Relaxed structures from a DFT study of an O vacancy holding one H in amorphous In-Zn oxide (In:Zn = 1:2)

They can include metastable forms and reference structures, such as a clean host or a free molecule. Learned potentials proposed many of the starting structures, and made any amorphous part.

A periodic cell (HIn24O83Zn48, charge +1), relaxed in r2SCAN:
156
Lattice="12.443 0 0 0 12.443 0 0 0 12.443" pbc="T T T"
In 1.563 10.906 0.005
O 8.867 5.94 0.069
O 1.55 6.492 0.125
O 8.92 9.604 0.248
O 11.467 11.463 0.151
O 3.735 10.806 0.256
Zn 7.765 1.772 0.491
In 3.758 6.111 0.49
In 11.038 9.456 0.711
In 4.216 0.394 0.782
O 4.247 8.161 0.927
O 1.97 0.257 1.149
Zn 0.693 1.708 1.066
O 11.146 1.897 1.238
O 4.81 2.347 1.202
Zn 6.186 7.663 1.236
O 8.499 0.051 1.304
O 5.814 5.709 1.468
O 11.314 7.48 1.461
O 0.728 9.67 1.529
O 6.501 10.469 1.481
O 0.753 3.739 1.664
Zn 3.236 3.321 1.762
In 1.066 7.581 1.838
In 7.897 5.113 1.852
In 10.504 12.415 1.975
O 7.593 2.98 2.055
In 4.46 9.939 2.075
Zn 11.301 3.55 2.297
O 7.824 7.653 2.321
In 8.306 9.677 2.316
O 3.278 5.245 2.436
O 9.858 4.858 2.686
O 10.351 10.245 2.653
Zn 6.63 11.949 2.834
O 4.485 11.953 2.793
Zn 5.756 2.473 2.878
Zn 10.716 6.568 3.029
Zn 1.936 0.404 3.141
O 12.364 0.014 3.236
O 2.615 2.185 3.216
Zn 1.498 4.751 3.171
O 0.198 6.206 3.324
Zn 0.579 10.556 3.269
O 2.363 7.994 3.449
In 5.091 5.507 3.511
Zn 8.341 1.91 3.57
O 5.218 8.951 3.711
O 9.775 0.66 3.975
O 6.586 1.051 3.961
O 7.213 5.396 3.961
O 7.757 10.738 4.043
O 11.413 3.293 4.281
Zn 8.014 7.152 4.257
O 5.014 3.564 4.375
O 2.161 11.286 4.423
Zn 9.597 4.239 4.546
O 9.994 7.52 4.539
Zn 10.541 9.424 4.485
O 0.015 9.359 4.699
Zn 3.96 11.984 4.736
In 11.645 1.271 4.801
In 0.861 7.407 4.879
In 3.819 8.24 5.017
In 3.034 2.833 5.133
O 1.9 4.784 5.103
Zn 6.39 9.763 5.085
O 8.31 2.994 5.21
Zn 8.94 11.787 5.21
O 4.691 6.332 5.438
Zn 6.617 3.984 5.564
O 0.971 2.169 5.691
O 7.422 8.204 5.734
O 5.438 11.364 5.819
Zn 6.25 0.694 5.894
In 12.401 4.276 5.944
Zn 1.437 10.146 5.902
O 3.514 0.958 6.119
O 10.003 10.378 6.104
O 10.268 4.905 6.225
Zn 10.542 6.83 6.335
O 2.141 8.369 6.266
Zn 3.293 5.432 6.483
O 0.055 6.43 6.543
O 4.914 8.826 6.728
O 8.058 0.128 6.774
Zn 6.271 7.036 6.794
O 11.508 0.62 6.851
Zn 8.203 2.03 6.876
Zn 8.622 9.195 6.939
In 1.498 0.63 6.977
O 6.165 2.439 7.006
O 3.242 3.604 7.158
O 7.151 5.143 7.161
Zn 11.39 11.127 7.303
O 1.024 11.148 7.46
Zn 9.074 4.484 7.684
O 9.639 7.729 7.739
In 5.23 10.644 7.818
Zn 1.285 7.414 7.91
In 4.34 1.915 8.035
O 12.251 3.589 7.977
O 3.032 6.439 8.129
O 7.313 10.123 8.111
Zn 11.097 1.979 8.191
O 9.191 2.607 8.377
Zn 4.207 7.943 8.372
Zn 1.736 3.378 8.461
Zn 8.171 11.775 8.544
O 5.287 0.13 8.642
Zn 6.239 4.191 8.613
H 1.035 8.985 8.567
O 2.252 1.52 8.716
O 6.187 7.448 8.794
Zn 8.242 6.641 8.972
O 10.857 10.474 9.055
O 3.858 9.7 9.223
O 9.762 5.286 9.355
O 12.421 7.046 9.383
Zn 1.847 10.17 9.378
In 11.835 5.064 9.465
In 10.695 8.422 9.466
O 4.656 3.561 9.576
Zn 3.363 5.271 9.71
Zn 7.029 9.087 9.792
O 1.519 4.63 9.929
O 11.031 1.384 10.068
Zn 8.985 1.617 10.091
O 7.179 5.108 10.052
O 8.717 8.144 10.164
O 8.702 12.147 10.335
O 1.038 11.683 10.518
Zn 5.335 12.395 10.532
Zn 1.842 1.066 10.594
Zn 5.969 6.447 10.594
In 11.265 11.834 10.552
O 6.046 10.495 10.797
O 4.075 6.655 10.892
Zn 8.783 4.593 11.016
Zn 0.888 7.693 11.062
O 3.736 1.02 11.205
O 2.081 9.182 11.229
Zn 4.37 2.848 11.414
In 4.32 9.143 11.36
O 11.409 8.229 11.454
O 0.726 2.283 11.634
O 8.962 2.759 11.649
O 11.505 4.693 11.583
O 6.416 7.957 11.739
Zn 11.063 2.548 11.758
In 1.145 4.343 12.045
Zn 8.381 7.808 12.039
O 6.317 0.584 12.137
In 7.587 11.282 12.129
O 3.237 4.126 12.319
Zn 10.833 6.365 12.383

A periodic cell (HIn24O83Zn48, charge +1), relaxed in HSE06:
156
Lattice="12.443 0 0 0 12.443 0 0 0 12.443" pbc="T T T"
In 1.601 10.888 0.024
O 8.867 5.941 0.085
O 1.548 6.496 0.143
O 11.466 11.455 0.144
O 8.924 9.617 0.244
O 3.752 10.803 0.261
Zn 7.779 1.769 0.491
In 3.751 6.115 0.497
In 11.035 9.462 0.706
In 4.227 0.394 0.781
O 4.262 8.16 0.926
Zn 0.692 1.699 1.044
O 1.977 0.251 1.145
O 11.154 1.895 1.238
O 4.789 2.345 1.206
Zn 6.195 7.643 1.233
O 8.527 0.051 1.276
O 5.822 5.701 1.479
O 11.316 7.494 1.462
O 0.728 9.67 1.521
O 6.513 10.479 1.478
O 0.774 3.735 1.661
Zn 3.222 3.324 1.764
In 1.053 7.587 1.841
In 7.901 5.098 1.863
In 10.507 12.42 1.971
O 7.589 2.979 2.054
In 4.491 9.941 2.06
Zn 11.323 3.541 2.311
O 7.825 7.689 2.323
In 8.311 9.7 2.299
O 3.29 5.247 2.434
O 10.348 10.255 2.643
O 9.861 4.851 2.691
O 4.489 11.946 2.78
Zn 5.748 2.473 2.875
Zn 6.609 11.94 2.855
Zn 10.713 6.569 3.023
Zn 1.924 0.416 3.137
O 12.354 0.027 3.236
O 2.624 2.185 3.232
Zn 1.508 4.773 3.174
O 0.196 6.214 3.324
Zn 0.569 10.565 3.26
O 2.346 7.973 3.449
In 5.095 5.491 3.508
Zn 8.326 1.905 3.581
O 5.179 8.974 3.719
O 7.211 5.41 3.947
O 9.777 0.664 3.967
O 6.571 1.054 3.963
O 7.753 10.732 4.035
Zn 8.015 7.169 4.245
O 11.424 3.284 4.296
O 5.015 3.567 4.38
O 2.152 11.294 4.409
O 9.996 7.521 4.538
Zn 10.533 9.429 4.486
Zn 9.611 4.232 4.555
O 0.007 9.362 4.684
Zn 3.951 11.969 4.725
In 11.639 1.266 4.808
In 0.845 7.424 4.87
In 3.806 8.222 5.01
In 3.029 2.827 5.141
O 1.89 4.756 5.109
Zn 6.378 9.759 5.076
O 8.308 3 5.211
Zn 8.93 11.792 5.204
O 4.678 6.325 5.417
Zn 6.624 3.994 5.566
O 0.969 2.147 5.698
O 7.42 8.211 5.731
O 5.415 11.354 5.822
Zn 6.223 0.696 5.894
In 12.403 4.277 5.949
Zn 1.428 10.149 5.887
O 3.525 0.962 6.119
O 9.992 10.387 6.104
O 10.286 4.907 6.226
O 2.134 8.372 6.245
Zn 10.544 6.833 6.337
Zn 3.29 5.422 6.48
O 0.063 6.433 6.522
O 8.015 0.141 6.747
O 4.894 8.812 6.721
O 11.471 0.636 6.84
Zn 6.276 7.039 6.789
Zn 8.192 2.034 6.878
Zn 8.62 9.196 6.945
In 1.518 0.63 6.968
O 6.159 2.453 7.038
O 3.241 3.592 7.157
O 7.168 5.149 7.164
Zn 11.37 11.148 7.315
O 1.005 11.173 7.423
Zn 9.097 4.481 7.687
O 9.657 7.743 7.746
In 5.209 10.626 7.803
Zn 1.287 7.408 7.899
In 4.339 1.912 8.044
O 12.249 3.604 7.981
O 3.033 6.433 8.127
O 7.281 10.116 8.099
Zn 11.095 1.983 8.198
O 9.191 2.605 8.373
Zn 4.217 7.93 8.375
Zn 1.732 3.373 8.46
Zn 8.032 11.818 8.529
O 5.282 0.112 8.636
Zn 6.258 4.165 8.611
H 1.036 9.003 8.561
O 2.255 1.513 8.709
O 6.191 7.443 8.792
Zn 8.25 6.638 8.981
O 10.905 10.475 9.088
O 3.881 9.687 9.234
O 9.778 5.288 9.358
O 12.419 7.055 9.382
Zn 1.882 10.142 9.406
In 11.845 5.077 9.471
In 10.698 8.431 9.474
O 4.657 3.549 9.577
Zn 3.361 5.269 9.717
Zn 7.031 9.086 9.786
O 1.516 4.627 9.932
O 7.184 5.099 10.048
O 11.025 1.346 10.072
Zn 8.986 1.607 10.094
O 8.724 8.145 10.161
O 8.568 12.18 10.304
O 1.089 11.672 10.544
Zn 5.341 12.379 10.536
Zn 1.87 1.067 10.598
Zn 5.978 6.445 10.592
In 11.361 11.826 10.555
O 6.046 10.479 10.818
O 4.085 6.637 10.907
Zn 8.786 4.599 11.02
Zn 0.889 7.696 11.071
O 3.751 1.019 11.211
O 2.107 9.171 11.248
Zn 4.372 2.853 11.427
In 4.341 9.138 11.373
O 11.408 8.231 11.457
O 0.729 2.286 11.621
O 8.974 2.762 11.643
O 11.522 4.703 11.58
O 6.423 7.948 11.741
Zn 11.062 2.541 11.757
In 1.148 4.341 12.046
Zn 8.383 7.82 12.037
In 7.586 11.296 12.124
O 6.3 0.577 12.166
O 3.231 4.138 12.318
Zn 10.833 6.369 12.386

A periodic cell (HIn24O83Zn48, charge +1), relaxed in r2SCAN:
156
Lattice="12.443 0 0 0 12.443 0 0 0 12.443" pbc="T T T"
In 1.575 10.92 0.013
O 8.872 5.932 0.09
O 1.533 6.513 0.108
O 11.419 11.441 0.143
O 8.903 9.611 0.236
O 3.73 10.793 0.253
Zn 7.735 1.813 0.443
In 3.752 6.115 0.494
In 11.031 9.421 0.654
In 4.172 0.369 0.817
O 4.135 8.181 0.94
Zn 0.682 1.744 1.05
O 1.938 0.298 1.091
O 11.124 1.917 1.192
O 4.763 2.328 1.204
O 8.484 0.058 1.289
Zn 6.112 7.701 1.385
O 5.793 5.73 1.499
O 11.309 7.479 1.48
O 0.723 9.641 1.485
O 6.467 10.508 1.523
O 0.725 3.763 1.637
Zn 3.198 3.325 1.776
In 10.491 0.013 1.939
In 7.887 5.149 1.881
In 1.072 7.546 1.867
O 7.592 3.001 2.027
In 4.412 9.933 2.138
Zn 11.295 3.547 2.293
O 7.88 7.619 2.325
In 8.347 9.628 2.295
O 3.248 5.249 2.423
O 9.85 4.84 2.716
O 10.435 10.234 2.657
Zn 6.942 12.021 2.653
Zn 5.759 2.561 2.854
O 3.927 11.846 2.888
Zn 10.709 6.553 3.045
O 12.377 0.006 3.114
Zn 2.01 0.344 3.128
O 2.523 2.224 3.227
Zn 1.488 4.715 3.197
Zn 0.164 10.522 3.153
O 0.176 6.177 3.348
In 5.04 5.56 3.525
O 2.343 7.917 3.488
Zn 8.338 1.94 3.577
O 5.304 8.712 3.579
O 6.556 1.017 3.786
O 9.812 0.692 3.978
O 7.184 5.44 3.986
O 7.855 10.746 3.987
O 11.453 3.218 4.27
Zn 8.024 7.154 4.297
O 5.048 3.602 4.376
Zn 9.635 4.159 4.556
O 10.01 7.515 4.565
Zn 10.516 9.402 4.58
O 0.04 9.396 4.703
In 11.789 1.203 4.778
In 0.845 7.386 4.904
Zn 6.421 9.723 4.89
H 3.142 10.076 4.914
Zn 3.763 11.789 4.909
In 3.089 2.787 5.142
O 1.937 4.761 5.107
In 3.803 8.296 5.051
O 1.768 12.004 5.104
O 8.231 3.023 5.19
Zn 8.927 11.857 5.234
O 4.669 6.351 5.44
Zn 6.055 0.591 5.637
Zn 6.651 4.172 5.609
O 7.446 8.28 5.721
O 5.423 11.169 5.737
O 1.023 2.197 5.811
In 0.001 4.206 5.944
Zn 1.512 10.14 5.893
O 4.103 1.085 6.016
O 9.991 10.45 6.129
O 10.293 4.844 6.213
Zn 10.514 6.768 6.356
O 2.033 8.282 6.41
Zn 3.353 5.379 6.479
O 0.021 6.327 6.524
O 7.794 0.21 6.627
Zn 6.265 7.137 6.815
O 4.902 8.683 6.802
O 11.595 0.536 6.874
Zn 8.035 2.081 6.875
In 1.41 0.49 7.002
Zn 8.605 9.265 6.967
O 3.252 3.569 7.179
O 7.309 5.398 7.229
O 6.237 2.85 7.287
Zn 11.385 11.05 7.378
Zn 9.133 4.463 7.697
O 9.66 7.785 7.708
In 5.219 10.558 7.746
O 1.051 10.917 7.668
Zn 1.333 7.15 7.839
In 4.444 1.948 8.037
O 12.247 3.57 8.012
O 7.297 10.166 8.112
Zn 11.097 1.96 8.163
O 3.098 6.34 8.165
O 9.203 2.573 8.309
Zn 1.741 3.309 8.439
Zn 4.181 7.892 8.467
Zn 7.661 12.029 8.509
O 5.491 0.107 8.62
O 2.329 1.42 8.642
Zn 6.331 4.197 8.686
Zn 8.171 6.631 8.875
O 6.155 7.506 8.896
O 10.969 10.408 9.148
O 3.829 9.734 9.189
O 9.807 5.344 9.343
O 0.083 7.184 9.297
In 11.883 5.13 9.434
Zn 1.923 10.365 9.373
In 10.636 8.378 9.482
O 4.642 3.551 9.666
Zn 3.421 5.188 9.748
Zn 7.038 9.124 9.774
O 1.519 4.628 9.896
O 10.988 1.358 10.049
Zn 8.955 1.616 10.049
O 7.176 5.13 10.112
O 8.663 8.097 10.161
O 8.466 12.211 10.256
Zn 5.302 12.369 10.541
Zn 1.883 1.132 10.584
O 1.06 11.776 10.564
In 11.342 11.851 10.553
Zn 5.986 6.49 10.665
O 6.002 10.467 10.81
O 4.061 6.685 10.899
Zn 8.821 4.628 11.007
Zn 0.895 7.704 11.074
O 2.021 9.252 11.085
O 3.751 0.996 11.201
O 11.383 8.133 11.44
In 4.31 9.12 11.38
Zn 4.398 2.828 11.481
O 11.508 4.716 11.543
O 0.71 2.308 11.594
O 8.956 2.77 11.607
Zn 11.055 2.568 11.712
O 6.38 7.962 11.881
In 1.141 4.361 12.024
Zn 8.328 7.78 12.049
In 7.556 11.281 12.085
O 6.278 0.569 12.194
O 3.222 4.131 12.323
Zn 10.828 6.34 12.413

A periodic cell (HIn24O83Zn48, charge +1), relaxed in HSE06:
156
Lattice="12.443 0 0 0 12.443 0 0 0 12.443" pbc="T T T"
In 1.611 10.904 0.024
O 8.872 5.93 0.106
O 1.53 6.52 0.122
O 11.396 11.441 0.142
O 8.903 9.62 0.235
O 3.746 10.794 0.254
Zn 7.746 1.81 0.447
In 3.743 6.125 0.504
In 11.026 9.429 0.646
In 4.168 0.372 0.815
O 4.149 8.188 0.936
Zn 0.684 1.737 1.04
O 1.94 0.286 1.091
O 11.13 1.911 1.2
O 4.745 2.321 1.212
O 8.497 0.055 1.287
Zn 6.12 7.689 1.38
O 5.799 5.728 1.512
O 11.308 7.496 1.475
O 0.717 9.646 1.471
O 6.481 10.506 1.522
O 0.739 3.762 1.637
Zn 3.195 3.333 1.78
In 10.494 0.016 1.943
In 7.889 5.14 1.892
In 1.057 7.559 1.863
O 7.591 3.005 2.027
In 4.44 9.941 2.128
Zn 11.31 3.542 2.307
O 7.883 7.64 2.327
In 8.353 9.636 2.283
O 3.26 5.253 2.421
O 10.434 10.241 2.649
Zn 6.969 12.021 2.65
O 9.851 4.839 2.72
Zn 5.756 2.55 2.853
O 3.933 11.838 2.873
Zn 10.706 6.559 3.037
O 12.374 0.012 3.127
Zn 2.013 0.352 3.13
Zn 0.147 10.524 3.14
O 2.529 2.225 3.236
Zn 1.496 4.744 3.195
O 0.177 6.195 3.341
In 5.045 5.547 3.525
O 2.328 7.911 3.478
Zn 8.331 1.94 3.589
O 5.288 8.728 3.579
O 6.558 1.011 3.783
O 9.818 0.694 3.978
O 7.184 5.447 3.98
O 7.865 10.734 3.979
O 11.456 3.215 4.282
Zn 8.022 7.166 4.289
O 5.047 3.604 4.373
Zn 9.644 4.164 4.567
O 10.011 7.517 4.563
Zn 10.514 9.405 4.584
O 0.036 9.403 4.696
In 11.787 1.207 4.781
In 0.837 7.407 4.89
Zn 6.417 9.726 4.883
H 3.133 10.06 4.885
Zn 3.767 11.788 4.894
In 3.793 8.296 5.039
In 3.082 2.783 5.144
O 1.927 4.739 5.108
O 1.782 12.005 5.114
O 8.238 3.027 5.195
Zn 8.924 11.855 5.233
O 4.652 6.354 5.416
Zn 6.048 0.585 5.636
Zn 6.656 4.167 5.608
O 7.442 8.284 5.721
O 5.411 11.164 5.744
O 1.015 2.191 5.813
In 0.001 4.207 5.944
Zn 1.508 10.141 5.896
O 4.104 1.097 6.012
O 9.987 10.45 6.135
O 10.306 4.846 6.22
Zn 10.517 6.771 6.354
O 2.026 8.277 6.396
Zn 3.344 5.38 6.47
O 0.027 6.331 6.492
O 7.785 0.214 6.62
Zn 6.264 7.143 6.811
O 4.886 8.678 6.791
O 11.6 0.54 6.869
Zn 8.033 2.08 6.88
In 1.409 0.489 6.992
Zn 8.603 9.258 6.973
O 3.252 3.565 7.169
O 7.315 5.393 7.237
O 6.235 2.84 7.295
Zn 11.375 11.061 7.392
Zn 9.15 4.457 7.704
O 9.678 7.792 7.716
In 5.208 10.543 7.738
O 1.054 10.928 7.673
Zn 1.319 7.136 7.821
In 4.438 1.949 8.023
O 12.247 3.585 8.011
O 7.276 10.158 8.108
Zn 11.105 1.962 8.17
O 3.087 6.338 8.162
O 9.212 2.563 8.306
Zn 1.741 3.309 8.431
Zn 4.181 7.885 8.46
Zn 7.61 12.027 8.5
O 5.453 0.094 8.617
O 2.32 1.417 8.63
Zn 6.322 4.197 8.686
Zn 8.174 6.618 8.887
O 6.152 7.5 8.89
O 3.841 9.726 9.191
O 10.98 10.413 9.171
O 0.075 7.178 9.295
In 11.887 5.129 9.447
O 9.818 5.334 9.35
Zn 1.944 10.371 9.375
In 10.636 8.385 9.486
O 4.631 3.548 9.656
Zn 3.407 5.196 9.756
Zn 7.034 9.117 9.771
O 1.512 4.621 9.903
O 10.993 1.326 10.053
Zn 8.966 1.603 10.051
O 7.175 5.125 10.115
O 8.669 8.095 10.157
O 8.384 12.233 10.252
Zn 5.308 12.363 10.546
Zn 1.895 1.13 10.581
O 1.087 11.765 10.592
In 11.395 11.843 10.565
Zn 5.985 6.492 10.664
O 6.002 10.455 10.823
O 4.063 6.679 10.914
Zn 8.815 4.627 11.017
Zn 0.897 7.71 11.075
O 2.04 9.249 11.091
O 3.757 0.999 11.208
O 11.383 8.145 11.436
In 4.32 9.119 11.387
Zn 4.382 2.837 11.478
O 11.525 4.725 11.547
O 0.714 2.311 11.591
O 8.967 2.764 11.605
Zn 11.058 2.557 11.717
O 6.385 7.957 11.878
In 1.144 4.359 12.029
Zn 8.329 7.785 12.046
In 7.547 11.285 12.087
O 6.267 0.557 12.222
O 3.218 4.149 12.323
Zn 10.826 6.347 12.412

A periodic cell (HIn24O83Zn48, charge +1), relaxed in r2SCAN:
156
Lattice="12.443 0 0 0 12.443 0 0 0 12.443" pbc="T T T"
O 8.893 5.951 0.101
O 1.61 6.63 0.081
O 8.935 9.597 0.239
O 3.747 10.732 0.229
O 11.232 11.509 0.164
Zn 7.736 1.829 0.538
In 3.824 6.085 0.513
In 11.052 9.478 0.672
In 4.245 0.39 0.776
O 4.302 8.149 1.005
O 2.017 0.256 1.072
Zn 0.685 1.693 1.076
O 4.816 2.356 1.226
O 11.137 1.925 1.253
O 0.791 9.661 1.313
O 8.415 0.069 1.407
Zn 6.227 7.629 1.377
O 6.465 10.342 1.423
O 5.84 5.686 1.528
O 11.322 7.528 1.489
O 0.812 3.742 1.697
Zn 3.205 3.285 1.816
In 7.931 5.101 1.911
In 1.069 7.591 1.87
In 10.481 0.006 2.015
O 7.59 2.985 2.113
In 4.369 9.953 2.189
In 8.318 9.642 2.296
Zn 11.384 3.502 2.403
O 7.883 7.616 2.392
O 3.309 5.222 2.457
O 10.352 10.256 2.635
O 9.908 4.828 2.734
O 4.606 11.999 2.729
Zn 6.687 11.976 2.766
Zn 5.74 2.466 2.937
Zn 10.71 6.576 3.043
Zn 0.511 10.576 3.048
O 12.423 0.026 3.125
Zn 2.001 0.314 3.074
Zn 1.54 4.753 3.213
O 2.619 2.105 3.281
O 0.194 6.167 3.293
O 2.4 7.862 3.514
Zn 8.369 1.884 3.591
In 5.095 5.472 3.582
O 5.132 8.96 3.803
O 9.821 0.63 4.005
O 6.603 1.053 3.994
O 7.218 5.37 4.007
O 7.725 10.723 3.971
O 2.383 11.025 4.063
Zn 8.026 7.111 4.329
O 11.485 3.133 4.351
O 0.003 9.233 4.359
O 4.996 3.534 4.453
Zn 10.541 9.429 4.474
Zn 9.667 4.159 4.565
O 9.989 7.507 4.579
Zn 4.012 11.976 4.689
In 0.834 7.361 4.867
In 11.784 1.059 4.957
Zn 6.389 9.789 5.045
O 1.905 4.681 5.129
In 3.738 8.292 5.149
In 2.951 2.714 5.233
Zn 8.849 11.78 5.152
O 8.363 2.944 5.251
O 4.674 6.384 5.481
Zn 6.65 3.865 5.637
Zn 1.268 10.233 5.591
O 7.327 8.204 5.748
O 5.474 11.374 5.792
Zn 6.265 0.816 5.956
O 0.969 2.028 6.037
In 12.418 4.157 5.981
O 0.184 11.728 6.041
O 9.885 10.361 6.056
O 3.554 0.855 6.151
O 10.295 4.871 6.238
O 1.936 8.541 6.327
Zn 10.561 6.791 6.353
Zn 3.373 5.341 6.474
O 0.082 6.352 6.516
O 7.959 0.134 6.729
Zn 8.9 1.803 6.697
Zn 6.299 6.918 6.79
O 10.727 0.946 6.902
O 4.734 8.849 6.909
Zn 8.563 9.184 6.906
O 6.097 2.496 7.118
O 7.186 5.146 7.135
In 1.718 0.283 7.204
O 3.232 3.583 7.215
Zn 11.08 11.407 7.208
Zn 9.062 4.508 7.683
O 9.69 7.796 7.721
Zn 1.384 7.28 7.792
In 5.181 10.664 7.762
In 4.346 1.94 8.134
O 12.236 3.705 8.066
O 3.103 6.396 8.118
O 7.282 10.179 8.059
Zn 11.07 2.187 8.336
O 8.976 2.704 8.426
Zn 1.689 3.364 8.469
Zn 4.358 7.782 8.538
Zn 7.939 11.928 8.533
Zn 6.436 3.964 8.599
O 5.36 0.08 8.665
O 2.324 1.573 8.813
O 6.333 7.442 8.808
Zn 8.314 6.666 8.975
O 11.363 10.563 9.013
O 0.115 7.283 9.242
Zn 1.121 10.785 9.169
O 9.842 5.372 9.349
In 10.751 8.531 9.422
In 11.916 5.258 9.479
O 4.077 9.413 9.619
O 4.741 3.534 9.661
Zn 3.439 5.166 9.716
Zn 7.147 9.128 9.686
O 1.537 4.708 9.939
H 3.091 9.478 9.884
O 7.264 5.06 10.001
Zn 8.9 1.737 10.109
O 10.944 1.564 10.15
O 8.791 8.216 10.154
O 8.768 12.183 10.272
Zn 6.051 6.356 10.602
O 1.73 9.516 10.608
In 11.066 12.002 10.606
Zn 5.397 12.424 10.554
Zn 1.874 1.247 10.685
O 0.809 12.039 10.666
O 6.276 10.535 10.79
O 4.175 6.532 10.904
Zn 8.849 4.637 11.022
Zn 0.933 7.82 11.043
O 3.787 1.017 11.224
O 11.407 8.199 11.42
Zn 4.437 2.865 11.502
O 11.54 4.794 11.58
In 4.833 9.187 11.618
O 0.713 2.401 11.691
O 8.922 2.811 11.715
Zn 11.054 2.664 11.824
O 6.494 7.844 11.827
Zn 8.443 7.805 12.024
O 6.365 0.595 12.139
In 1.167 4.426 12.077
In 7.682 11.319 12.177
In 1.633 10.944 12.275
O 3.233 4.117 12.366
Zn 10.848 6.409 12.416

A periodic cell (HIn24O83Zn48, charge +1), relaxed in HSE06:
156
Lattice="12.443 0 0 0 12.443 0 0 0 12.443" pbc="T T T"
O 8.892 5.955 0.115
O 1.608 6.636 0.098
O 8.934 9.608 0.231
O 3.759 10.732 0.231
O 11.197 11.505 0.161
Zn 7.744 1.83 0.534
In 3.822 6.086 0.526
In 11.045 9.484 0.669
In 4.234 0.394 0.784
O 4.322 8.152 0.998
O 2.017 0.246 1.076
Zn 0.683 1.688 1.067
O 4.809 2.344 1.237
O 11.139 1.921 1.257
O 0.782 9.668 1.306
O 8.421 0.066 1.4
Zn 6.241 7.607 1.356
O 6.474 10.348 1.407
O 5.848 5.68 1.538
O 11.326 7.543 1.484
O 0.824 3.744 1.704
Zn 3.208 3.289 1.827
In 7.935 5.091 1.922
In 1.061 7.605 1.868
In 10.48 0.006 2.014
O 7.595 2.989 2.108
In 4.416 9.957 2.167
In 8.318 9.66 2.276
Zn 11.397 3.493 2.417
O 7.883 7.649 2.385
O 3.329 5.229 2.465
O 10.341 10.259 2.624
O 9.909 4.826 2.74
O 4.614 11.991 2.715
Zn 6.695 11.982 2.761
Zn 5.742 2.467 2.942
Zn 10.713 6.577 3.034
Zn 0.523 10.585 3.046
O 12.413 0.034 3.126
Zn 1.986 0.328 3.078
Zn 1.552 4.783 3.214
O 2.633 2.105 3.296
O 0.2 6.185 3.286
O 2.38 7.868 3.512
Zn 8.366 1.879 3.594
In 5.109 5.465 3.588
O 5.095 8.985 3.812
O 9.825 0.627 3.999
O 6.605 1.055 3.992
O 7.222 5.39 3.993
O 7.725 10.715 3.958
O 2.369 11.053 4.075
Zn 8.028 7.135 4.311
O 11.486 3.127 4.364
O 12.441 9.25 4.358
O 5.005 3.544 4.456
Zn 10.537 9.432 4.463
Zn 9.673 4.159 4.575
O 9.994 7.507 4.575
Zn 4.013 11.972 4.685
In 0.816 7.387 4.855
In 11.783 1.054 4.965
Zn 6.381 9.789 5.032
O 1.895 4.662 5.132
In 3.723 8.29 5.145
Zn 8.849 11.773 5.143
In 2.93 2.706 5.243
O 8.366 2.94 5.251
O 4.666 6.394 5.473
Zn 1.269 10.242 5.593
Zn 6.65 3.841 5.652
O 7.315 8.203 5.746
O 5.484 11.389 5.782
Zn 6.277 0.817 5.959
O 0.96 2.024 6.045
In 12.415 4.156 5.98
O 0.183 11.739 6.039
O 9.88 10.356 6.053
O 3.54 0.858 6.15
O 10.305 4.87 6.244
O 1.927 8.535 6.313
Zn 10.562 6.788 6.351
Zn 3.36 5.343 6.467
O 0.085 6.356 6.486
O 7.969 0.129 6.731
Zn 8.911 1.795 6.697
Zn 6.314 6.893 6.779
O 10.734 0.944 6.899
O 4.687 8.9 6.903
Zn 8.564 9.169 6.901
O 6.087 2.48 7.132
O 7.192 5.129 7.141
In 1.721 0.28 7.206
O 3.231 3.581 7.207
Zn 11.09 11.397 7.202
Zn 9.076 4.494 7.693
O 9.699 7.793 7.725
In 5.189 10.69 7.736
Zn 1.369 7.267 7.78
In 4.33 1.941 8.127
O 12.235 3.719 8.063
O 3.1 6.403 8.113
O 7.272 10.176 8.051
Zn 11.081 2.181 8.338
O 8.998 2.692 8.426
Zn 1.685 3.365 8.464
Zn 4.348 7.81 8.514
Zn 7.985 11.894 8.524
Zn 6.424 3.964 8.607
O 5.285 0.07 8.672
O 2.317 1.579 8.813
O 6.317 7.436 8.786
Zn 8.32 6.659 8.987
O 11.34 10.557 9.023
O 0.101 7.273 9.241
Zn 1.155 10.794 9.179
O 9.852 5.366 9.355
In 10.747 8.53 9.423
In 11.918 5.253 9.491
O 4.733 3.525 9.655
Zn 3.426 5.176 9.718
Zn 7.135 9.117 9.672
O 4.069 9.383 9.666
O 1.531 4.703 9.946
H 3.09 9.446 9.934
O 7.268 5.07 9.996
Zn 8.927 1.728 10.111
O 8.789 8.217 10.143
O 10.965 1.541 10.152
O 8.782 12.179 10.266
Zn 6.045 6.365 10.588
O 1.728 9.512 10.623
In 11.08 11.988 10.61
Zn 5.381 12.413 10.559
Zn 1.868 1.234 10.682
O 0.812 12.023 10.7
O 6.288 10.534 10.791
O 4.181 6.491 10.932
Zn 8.842 4.641 11.031
Zn 0.916 7.823 11.047
O 3.781 1.015 11.244
O 11.391 8.205 11.418
Zn 4.415 2.867 11.498
O 11.559 4.803 11.584
In 4.857 9.198 11.629
O 0.721 2.408 11.694
O 8.933 2.811 11.707
Zn 11.064 2.655 11.824
O 6.498 7.848 11.812
Zn 8.444 7.817 12.014
O 6.372 0.593 12.129
In 1.172 4.424 12.085
In 7.686 11.33 12.166
In 1.655 10.93 12.283
O 3.227 4.122 12.382
Zn 10.847 6.411 12.419
